Relaxed structures: R32 Ni3S2(21-31) on I4/mmm Ba4As2O(101)

4 cells of Ni3S2(21-31) on 3 of Ba4As2O(101), with [3-411] along [1-3-1]; the film is strained by −0.2% and −4.3% in the plane and +2.3% along its normal. The learned potential PET-MAD placed the film on the substrate, for up to three pairs of terminations. DFT then relaxed up to 6 Å on each side of the interface, with the rest of the substrate held and the rest of the film rigid, and the same atoms of each slab alone.

The interface (30 As, 60 Ba, 84 Ni, 15 O and 56 S atoms), relaxed in r2SCAN+rVV10:
245
Lattice="-7.7041 -8.9954 0 7.7041 -8.9954 0 0 0 50.4" pbc="T T F"
Ba -2.572 -10.996 6.676
Ba 2.564 -10.996 6.676
Ba -0.004 -2.001 6.676
O -5.141 -10.297 6.864
O -0.005 -10.297 6.864
O 5.131 -10.297 6.864
Ba -5.143 -8.029 7.919
Ba -0.007 -8.029 7.919
Ba 5.129 -8.029 7.919
As -2.565 -13.761 8.688
As 2.571 -13.761 8.688
As 0.003 -4.766 8.688
Ba -5.134 -11.743 9.029
Ba 0.002 -11.743 9.029
Ba 5.138 -11.743 9.029
As -2.574 -9.218 9.744
As 2.562 -9.218 9.744
As -0.006 -0.223 9.744
Ba 0 -15.061 10.814
Ba -2.568 -6.065 10.814
Ba 2.568 -6.065 10.814
Ba -2.568 -12.126 11.606
O 0 -12.126 11.606
Ba 2.568 -12.126 11.606
O -2.568 -3.13 11.606
Ba 0 -3.13 11.606
O 2.568 -3.13 11.606
Ba -5.136 -9.232 12.468
Ba 0 -9.232 12.468
Ba 5.136 -9.232 12.468
As -5.136 -6.107 13.399
As 0 -6.107 13.399
As 5.136 -6.107 13.399
Ba 0 -12.859 14.067
Ba -2.568 -3.864 14.067
Ba 2.568 -3.863 14.067
As -2.568 -10.615 14.735
As 2.568 -10.615 14.735
As 0 -1.62 14.735
Ba 0 -16.486 15.666
Ba -2.568 -7.491 15.666
Ba 2.568 -7.491 15.666
Ba -2.568 -13.592 16.528
O 0 -13.592 16.528
Ba 2.568 -13.592 16.528
O -2.568 -4.597 16.528
Ba 0 -4.597 16.528
O 2.568 -4.597 16.528
Ba -5.136 -10.698 17.39
Ba 0 -10.698 17.39
Ba 5.136 -10.698 17.39
As -5.136 -7.574 18.321
As 0 -7.574 18.321
As 5.136 -7.574 18.321
Ba 0 -14.325 18.989
Ba -2.568 -5.33 18.989
Ba 2.568 -5.33 18.989
As -2.568 -12.081 19.658
As 2.568 -12.081 19.658
As 0 -3.086 19.658
Ba 0 -17.952 20.588
Ba -2.568 -8.957 20.588
Ba 2.568 -8.957 20.588
O 0 -15.058 21.451
Ba -5.136 -6.063 21.451
O -2.568 -6.063 21.451
Ba 0 -6.063 21.451
O 2.568 -6.063 21.451
Ba 5.136 -6.063 21.451
Ba 0 -12.164 22.313
Ba -2.568 -3.169 22.313
Ba 2.568 -3.169 22.313
As -5.136 -9.04 23.243
As 0 -9.04 23.243
As 5.136 -9.04 23.243
Ba 0 -15.791 23.912
Ba -2.568 -6.796 23.912
Ba 2.568 -6.796 23.912
As -2.568 -13.548 24.58
As 2.568 -13.548 24.58
As 0 -4.552 24.58
Ba 2.581 -10.365 25.519
Ba -2.58 -10.337 25.594
Ba 0.013 -1.373 25.625
Ba -5.142 -7.647 26.286
Ba -0.006 -7.614 26.326
Ba 5.151 -7.601 26.308
O 0.009 -16.836 26.366
O -2.575 -7.769 26.364
O 2.575 -7.261 26.58
Ba 0.04 -13.394 26.902
Ba 2.62 -4.61 27.03
Ba -2.582 -4.352 26.986
As 4.96 -10.345 28.028
As -5.02 -10.455 28.084
As -0.009 -10.391 28.055
As 2.551 -14.632 28.812
As -2.188 -14.65 28.916
As -0.256 -5.619 28.88
Ba -0.054 -17.134 29.035
Ba -2.634 -7.994 29.012
Ba 2.597 -7.978 29.124
Ba 2.414 -11.555 29.989
Ba -2.434 -11.617 30.184
Ba 0.781 -2.755 30.385
S -1.24 -14.828 31.116
S -5.001 -5.852 31.121
S -1.086 -5.941 31.074
S 2.644 -5.866 31.256
Ni 0.763 -15.455 31.992
S 0.79 -8.755 32.037
S 4.569 -8.713 32.019
Ni -3.061 -6.492 31.993
S -3.101 -8.771 32.059
S -6.965 -8.743 32.054
Ni 4.609 -6.451 32.123
Ni -0.244 -13.292 32.199
Ni 0.753 -6.499 32.151
Ni 3.65 -13.336 32.283
Ni 3.553 -4.28 32.272
Ni -0.406 -4.428 32.378
Ni -5.027 -7.865 32.522
Ni -1.157 -7.91 32.497
Ni 6.504 -7.864 32.533
Ni 2.683 -7.827 32.616
S -4.976 -11.477 33.023
S -1.068 -11.499 33.026
S -1.142 -2.509 33.042
S 2.784 -11.52 33.066
S 0.806 -14.225 33.937
Ni -3.988 -9.658 33.916
Ni -0.102 -9.661 33.907
Ni 3.737 -9.646 33.918
Ni -0.14 -0.663 33.916
S -3.043 -14.175 33.994
Ni -3.027 -11.906 33.957
Ni 0.843 -11.928 33.96
Ni 4.675 -11.922 34.019
S -3.024 -5.258 33.979
S 0.797 -5.211 34.045
Ni 0.787 -2.933 33.979
Ni -1.126 -13.289 34.513
Ni 2.715 -13.323 34.535
Ni -1.168 -4.302 34.611
Ni 2.7 -4.273 34.56
S -4.934 -7.872 34.811
S -1.082 -7.884 34.809
S 6.623 -7.86 34.815
S 2.777 -7.866 34.855
Ni -0.123 -15.083 35.782
S -3.022 -10.597 35.753
S 0.834 -10.596 35.753
S 4.684 -10.581 35.774
Ni -6.844 -8.294 35.794
Ni -2.995 -8.307 35.798
Ni 0.852 -8.305 35.804
Ni 4.72 -8.294 35.809
Ni -3.974 -6.106 35.795
Ni -0.136 -6.103 35.818
Ni 3.727 -6.081 35.797
S 0.823 -1.594 35.752
Ni -4.945 -9.699 36.259
Ni -1.089 -9.702 36.258
Ni 2.761 -9.688 36.266
Ni 6.617 -9.689 36.269
S -1.064 -13.28 36.714
S 2.785 -13.281 36.72
S 2.785 -4.274 36.738
S -1.069 -4.275 36.758
S 0.842 -16.009 37.62
Ni -2.98 -13.717 37.643
Ni 0.872 -13.717 37.643
Ni -3.959 -11.493 37.622
Ni -0.107 -11.493 37.622
Ni 3.745 -11.493 37.622
S -3.01 -7.014 37.62
S 0.842 -7.014 37.62
S 4.694 -7.014 37.62
Ni -2.98 -4.721 37.643
Ni 0.872 -4.721 37.643
Ni -0.108 -2.497 37.622
Ni -1.087 -15.105 38.114
Ni -4.939 -6.11 38.114
Ni -1.087 -6.11 38.114
Ni 2.765 -6.11 38.114
S -4.904 -9.671 38.517
S -1.052 -9.671 38.517
S 2.8 -9.671 38.517
S 6.652 -9.671 38.517
S -2.989 -12.408 39.393
S 0.863 -12.408 39.393
S 4.715 -12.408 39.393
S 0.864 -3.413 39.393
Ni -0.045 -16.9 39.483
Ni -2.976 -10.121 39.474
Ni 0.876 -10.121 39.474
Ni 4.728 -10.121 39.474
Ni -3.897 -7.905 39.483
Ni -0.045 -7.905 39.483
Ni 3.807 -7.905 39.483
Ni 0.876 -1.126 39.474
Ni -4.948 -11.494 39.94
Ni -1.096 -11.494 39.94
Ni 2.756 -11.494 39.94
Ni -1.096 -2.498 39.94
S -1.092 -15.209 40.372
S -4.944 -6.213 40.372
S -1.092 -6.213 40.372
S 2.76 -6.213 40.372
Ni -0.148 -13.395 41
Ni 3.704 -13.395 41
Ni -0.148 -4.399 41
Ni 3.704 -4.399 41
S -6.859 -9.014 41.396
S -3.007 -9.014 41.396
S 0.845 -9.014 41.396
S 4.697 -9.014 41.396
Ni 0.888 -15.597 41.507
Ni -2.964 -6.601 41.507
Ni 0.888 -6.601 41.507
Ni 4.74 -6.601 41.507
Ni -4.932 -8.055 41.73
Ni -1.08 -8.055 41.73
Ni 2.772 -8.054 41.73
Ni 6.624 -8.054 41.73
Ni -2.978 -11.166 41.759
Ni 0.874 -11.166 41.759
Ni 4.726 -11.166 41.759
Ni 0.874 -2.17 41.759
S -4.898 -12.147 42.565
S -1.046 -12.147 42.565
S 2.806 -12.147 42.565
S -1.046 -3.151 42.565
Ni -1.019 -14.672 42.925
Ni 2.833 -14.672 42.925
Ni -1.019 -5.676 42.925
Ni 2.833 -5.676 42.925
Ni -2.901 -13.105 43.18
Ni 0.951 -13.105 43.18
Ni -2.901 -4.11 43.18
Ni 0.951 -4.11 43.18
S 0.913 -15.185 43.75
S -2.939 -6.19 43.75
S 0.914 -6.19 43.75
S 4.766 -6.19 43.75

The strained slab of R32 Ni3S2(21-31) alone (84 Ni and 56 S atoms), relaxed in r2SCAN+rVV10:
140
Lattice="-7.7041 -8.9954 0 7.7041 -8.9954 0 0 0 25.6" pbc="T T F"
S -1.089 -15.045 6.565
S -4.941 -6.049 6.565
S -1.089 -6.049 6.565
S 2.763 -6.049 6.565
S -6.899 -8.756 7.442
S -3.047 -8.756 7.442
S 0.805 -8.756 7.442
S 4.657 -8.756 7.442
Ni 0.836 -15.513 7.459
Ni -3.016 -6.518 7.459
Ni 0.836 -6.518 7.459
Ni 4.688 -6.518 7.459
Ni -0.229 -13.368 7.587
Ni 3.623 -13.368 7.587
Ni -0.229 -4.373 7.587
Ni 3.623 -4.373 7.587
Ni -4.963 -7.902 7.893
Ni -1.111 -7.902 7.893
Ni 2.741 -7.902 7.893
Ni 6.593 -7.902 7.893
S -4.932 -11.542 8.303
S -1.08 -11.542 8.303
S 2.772 -11.542 8.303
S -1.08 -2.547 8.303
Ni -3.974 -9.683 9.237
Ni -0.122 -9.683 9.237
Ni 3.73 -9.683 9.237
Ni -0.122 -0.688 9.237
S -3.019 -14.208 9.313
S 0.833 -14.208 9.313
Ni -3.008 -11.923 9.273
Ni 0.844 -11.923 9.273
Ni 4.697 -11.923 9.273
S -3.019 -5.213 9.313
S 0.833 -5.213 9.313
Ni 0.845 -2.928 9.273
Ni -1.113 -13.29 9.854
Ni 2.739 -13.29 9.854
Ni -1.113 -4.295 9.854
Ni 2.739 -4.294 9.854
S -4.922 -7.905 10.166
S -1.07 -7.905 10.166
S 2.782 -7.906 10.166
S 6.635 -7.905 10.166
Ni -0.118 -15.111 11.11
S -3.013 -10.621 11.073
S 0.839 -10.621 11.074
S 4.692 -10.621 11.074
Ni -6.839 -8.333 11.135
Ni -2.987 -8.333 11.135
Ni 0.865 -8.333 11.135
Ni 4.717 -8.333 11.135
Ni -3.97 -6.115 11.11
Ni -0.118 -6.115 11.11
Ni 3.734 -6.115 11.11
S 0.839 -1.626 11.073
Ni -4.937 -9.727 11.592
Ni -1.085 -9.727 11.592
Ni 2.767 -9.727 11.592
Ni 6.619 -9.727 11.592
S -1.056 -13.307 12.041
S 2.796 -13.307 12.041
S -1.056 -4.312 12.041
S 2.796 -4.312 12.041
S 0.854 -16.042 12.936
Ni -3.948 -11.526 12.938
Ni -0.096 -11.526 12.938
Ni 3.756 -11.526 12.938
S -2.998 -7.047 12.936
S 0.854 -7.047 12.936
S 4.706 -7.047 12.936
Ni -0.096 -2.53 12.938
Ni -2.968 -13.75 12.96
Ni 0.884 -13.75 12.96
Ni -2.968 -4.755 12.96
Ni 0.884 -4.755 12.96
Ni -1.075 -15.139 13.431
Ni -4.927 -6.143 13.431
Ni -1.075 -6.143 13.431
Ni 2.777 -6.143 13.431
S -4.893 -9.704 13.833
S -1.041 -9.704 13.833
S 2.811 -9.704 13.833
S 6.664 -9.704 13.833
S -2.977 -12.441 14.709
S 0.875 -12.441 14.709
S 4.727 -12.441 14.709
S 0.875 -3.446 14.709
Ni -0.033 -16.934 14.8
Ni -2.964 -10.154 14.79
Ni 0.888 -10.154 14.79
Ni 4.74 -10.154 14.79
Ni -3.885 -7.938 14.8
Ni -0.033 -7.938 14.8
Ni 3.819 -7.938 14.8
Ni 0.888 -1.159 14.79
Ni -4.936 -11.527 15.257
Ni -1.084 -11.527 15.257
Ni 2.768 -11.527 15.257
Ni -1.084 -2.532 15.257
S -1.08 -15.242 15.689
S -4.932 -6.247 15.689
S -1.08 -6.247 15.689
S 2.772 -6.247 15.689
Ni -0.136 -13.428 16.317
Ni 3.716 -13.428 16.317
Ni -0.136 -4.433 16.317
Ni 3.716 -4.432 16.317
S -6.847 -9.047 16.712
S -2.995 -9.047 16.712
S 0.857 -9.047 16.712
S 4.709 -9.047 16.712
Ni 0.9 -15.63 16.824
Ni -2.952 -6.635 16.824
Ni 0.9 -6.635 16.824
Ni 4.752 -6.635 16.824
Ni -4.92 -8.088 17.047
Ni -1.068 -8.088 17.047
Ni 2.784 -8.088 17.047
Ni 6.636 -8.088 17.047
Ni -2.966 -11.199 17.076
Ni 0.886 -11.199 17.076
Ni 4.738 -11.199 17.076
Ni 0.886 -2.204 17.076
S -4.886 -12.18 17.882
S -1.034 -12.18 17.882
S 2.818 -12.18 17.882
S -1.034 -3.184 17.882
Ni -1.007 -14.705 18.242
Ni -4.859 -5.71 18.242
Ni -1.007 -5.71 18.242
Ni 2.845 -5.71 18.242
Ni -2.889 -13.139 18.497
Ni 0.963 -13.139 18.497
Ni -2.889 -4.143 18.497
Ni 0.963 -4.143 18.497
S 0.925 -15.219 19.067
S -2.927 -6.223 19.067
S 0.925 -6.223 19.067
S 4.777 -6.223 19.067

The interface (30 As, 60 Ba, 84 Ni, 15 O and 56 S atoms), relaxed in r2SCAN+rVV10:
245
Lattice="-7.7041 -8.9954 0 7.7041 -8.9954 0 0 0 50.4" pbc="T T F"
Ba -5.145 -7.833 6.645
Ba -0.009 -7.833 6.645
Ba 5.127 -7.833 6.645
Ba -5.139 -11.847 7.432
Ba -0.003 -11.847 7.432
Ba 5.133 -11.847 7.432
As -2.573 -13.951 7.56
As 2.563 -13.951 7.56
As -0.004 -4.956 7.56
As -2.577 -9.211 8.296
As 2.559 -9.211 8.296
As -0.009 -0.216 8.296
Ba -0.006 -15.115 9.539
Ba -2.574 -6.119 9.539
Ba 2.562 -6.119 9.539
O -0.004 -12.006 9.998
O -2.572 -3.01 9.998
O 2.564 -3.01 9.998
Ba -2.572 -12.086 10.194
Ba 2.564 -12.086 10.194
Ba -0.004 -3.09 10.194
Ba -5.143 -9.309 10.941
Ba -0.007 -9.309 10.941
Ba 5.129 -9.309 10.941
As -5.136 -6.107 11.969
As 0 -6.107 11.969
As 5.136 -6.107 11.969
Ba 0 -12.859 12.638
Ba -2.568 -3.864 12.638
Ba 2.568 -3.863 12.638
As -2.568 -10.615 13.306
As 2.568 -10.615 13.306
As 0 -1.62 13.306
Ba 0 -16.486 14.237
Ba -2.568 -7.491 14.237
Ba 2.568 -7.491 14.237
Ba -2.568 -13.592 15.099
O 0 -13.592 15.099
Ba 2.568 -13.592 15.099
O -2.568 -4.597 15.099
Ba 0 -4.597 15.099
O 2.568 -4.597 15.099
Ba -5.136 -10.698 15.961
Ba 0 -10.698 15.961
Ba 5.136 -10.698 15.961
As -5.136 -7.574 16.892
As 0 -7.574 16.892
As 5.136 -7.574 16.892
Ba 0 -14.325 17.56
Ba -2.568 -5.33 17.56
Ba 2.568 -5.33 17.56
As -2.568 -12.081 18.228
As 2.568 -12.081 18.228
As 0 -3.086 18.228
Ba 0 -17.952 19.159
Ba -2.568 -8.957 19.159
Ba 2.568 -8.957 19.159
O 0 -15.058 20.021
Ba -5.136 -6.063 20.021
O -2.568 -6.063 20.021
Ba 0 -6.063 20.021
O 2.568 -6.063 20.021
Ba 5.136 -6.063 20.021
Ba 0 -12.164 20.883
Ba -2.568 -3.169 20.883
Ba 2.568 -3.169 20.883
As -5.136 -9.04 21.814
As 0 -9.04 21.814
As 5.136 -9.04 21.814
Ba 0 -15.791 22.482
Ba -2.568 -6.796 22.482
Ba 2.568 -6.796 22.482
As -2.568 -13.548 23.151
As 2.568 -13.548 23.151
As 0 -4.552 23.151
Ba -2.568 -10.423 24.081
Ba 2.568 -10.423 24.081
Ba 0 -1.428 24.081
O 0.007 -16.908 24.767
O -2.572 -7.914 24.78
O 2.563 -7.906 24.774
Ba -5.133 -7.629 24.936
Ba -0.004 -7.635 24.935
Ba 5.133 -7.621 24.886
Ba 0.011 -13.446 25.818
Ba -2.571 -4.487 25.77
Ba 2.554 -4.462 25.798
As 5.144 -10.444 26.736
As -5.173 -10.437 26.828
As 0.028 -10.43 26.826
Ba -0.04 -17.009 27.454
Ba -2.573 -8.033 27.52
Ba 2.598 -8.008 27.481
As -2.566 -14.814 27.58
As -0.008 -5.822 27.636
As 2.56 -14.834 27.664
Ba -2.607 -11.743 29.01
Ba 2.712 -11.638 29.005
Ba -0.089 -2.639 28.971
O -2.57 -9.329 29.529
O 2.658 -9.255 29.544
O -0.082 -0.231 29.556
Ba 0.053 -8.864 30.059
Ba -5.232 -8.792 30.075
Ba 5.158 -8.519 30.209
S 3.078 -4.828 31.136
S 3.067 -14.005 31.188
S -0.805 -13.897 31.159
S -0.775 -4.936 31.174
S 4.952 -11.199 32.037
Ni -2.713 -13.421 32.149
Ni 1.144 -13.447 32.077
S 1.128 -11.197 32.086
Ni -2.705 -4.446 32.083
Ni 1.149 -4.419 32.116
S 1.118 -2.175 32.108
Ni 0.044 -15.56 32.234
S -2.72 -11.174 32.188
Ni -3.731 -6.589 32.297
Ni 0.047 -6.53 32.319
Ni 3.809 -6.493 32.285
Ni -0.789 -12.058 32.561
Ni 3.05 -12.077 32.563
Ni -4.651 -12.027 32.577
Ni -0.811 -3.049 32.554
S 3.046 -8.362 33.006
S 6.922 -8.372 33.023
S -4.606 -8.375 33.106
S -0.793 -8.361 33.086
Ni 0.203 -10.235 33.912
Ni 4.043 -10.227 33.883
Ni 4.973 -7.961 33.945
Ni 0.188 -1.228 33.915
S -2.728 -14.691 34.006
S 1.123 -14.691 33.976
Ni -3.65 -10.231 33.966
Ni -6.565 -7.965 33.969
Ni -2.699 -7.963 34.046
Ni 1.138 -7.965 33.999
S -2.704 -5.672 34.016
S 1.149 -5.673 34.023
Ni -0.821 -15.601 34.539
Ni -4.67 -6.587 34.561
Ni -0.81 -6.587 34.586
Ni 3.03 -6.607 34.576
S 3.099 -12.008 34.836
S -0.761 -3.006 34.841
S -4.616 -12.008 34.87
S -0.751 -12.011 34.853
S 4.993 -9.287 35.742
Ni 0.195 -13.798 35.796
Ni -2.668 -11.583 35.833
Ni 1.188 -11.587 35.814
Ni 5.029 -11.576 35.807
S -6.559 -9.287 35.766
S -2.692 -9.299 35.804
S 1.154 -9.295 35.769
Ni -3.66 -4.789 35.808
Ni 0.196 -4.784 35.812
Ni 4.048 -4.798 35.807
Ni 1.168 -2.575 35.822
Ni -4.627 -10.188 36.291
Ni -0.759 -10.195 36.282
Ni 3.084 -10.184 36.271
Ni -0.78 -1.181 36.274
S -0.744 -15.599 36.733
S -4.598 -6.6 36.742
S -0.742 -6.602 36.754
S 3.108 -6.607 36.75
Ni 0.215 -17.382 37.634
S -2.687 -12.866 37.631
S 1.165 -12.866 37.631
Ni -3.637 -8.387 37.634
Ni 0.215 -8.387 37.634
Ni 4.067 -8.387 37.634
S -2.687 -3.87 37.631
S 1.165 -3.87 37.631
Ni 1.195 -15.158 37.655
Ni -2.657 -6.162 37.655
Ni 1.195 -6.162 37.655
Ni 5.047 -6.162 37.655
Ni -0.764 -13.769 38.126
Ni 3.088 -13.769 38.126
Ni -0.764 -4.774 38.126
Ni 3.088 -4.774 38.126
S -4.582 -10.209 38.528
S -0.73 -10.209 38.528
S 3.122 -10.208 38.528
S -0.73 -1.213 38.528
S 1.186 -16.467 39.404
S -2.666 -7.471 39.404
S 1.186 -7.471 39.404
S 5.038 -7.471 39.404
Ni -3.574 -11.974 39.495
Ni 0.278 -11.974 39.495
Ni 4.13 -11.974 39.495
Ni -6.505 -9.758 39.485
Ni -2.653 -9.758 39.485
Ni 1.199 -9.758 39.485
Ni 5.051 -9.758 39.485
Ni 0.278 -2.979 39.495
Ni -4.626 -8.386 39.952
Ni -0.773 -8.386 39.952
Ni 3.078 -8.386 39.952
Ni 6.931 -8.386 39.952
S -0.769 -13.666 40.384
S 3.083 -13.666 40.384
S -0.769 -4.671 40.384
S 3.083 -4.671 40.384
Ni 0.175 -15.48 41.012
Ni -3.677 -6.485 41.012
Ni 0.175 -6.485 41.012
Ni 4.027 -6.485 41.012
S -2.684 -10.866 41.407
S 1.168 -10.866 41.407
S 5.02 -10.866 41.407
S 1.168 -1.87 41.407
Ni -2.641 -13.278 41.519
Ni 1.211 -13.278 41.519
Ni -2.641 -4.282 41.519
Ni 1.211 -4.282 41.519
Ni -4.609 -11.825 41.742
Ni -0.757 -11.825 41.742
Ni 3.095 -11.825 41.742
Ni -0.757 -2.83 41.742
Ni -6.507 -8.714 41.771
Ni -2.655 -8.714 41.771
Ni 1.197 -8.714 41.771
Ni 5.049 -8.714 41.771
S -0.723 -16.728 42.577
S -4.575 -7.733 42.577
S -0.723 -7.733 42.577
S 3.129 -7.733 42.577
Ni -0.696 -14.203 42.937
Ni 3.156 -14.203 42.937
Ni -0.696 -5.208 42.937
Ni 3.156 -5.208 42.937
Ni 1.274 -15.769 43.192
Ni -2.578 -6.774 43.192
Ni 1.274 -6.774 43.192
Ni 5.126 -6.774 43.192
S -2.616 -13.689 43.762
S 1.236 -13.689 43.762
S -2.616 -4.694 43.762
S 1.236 -4.694 43.762
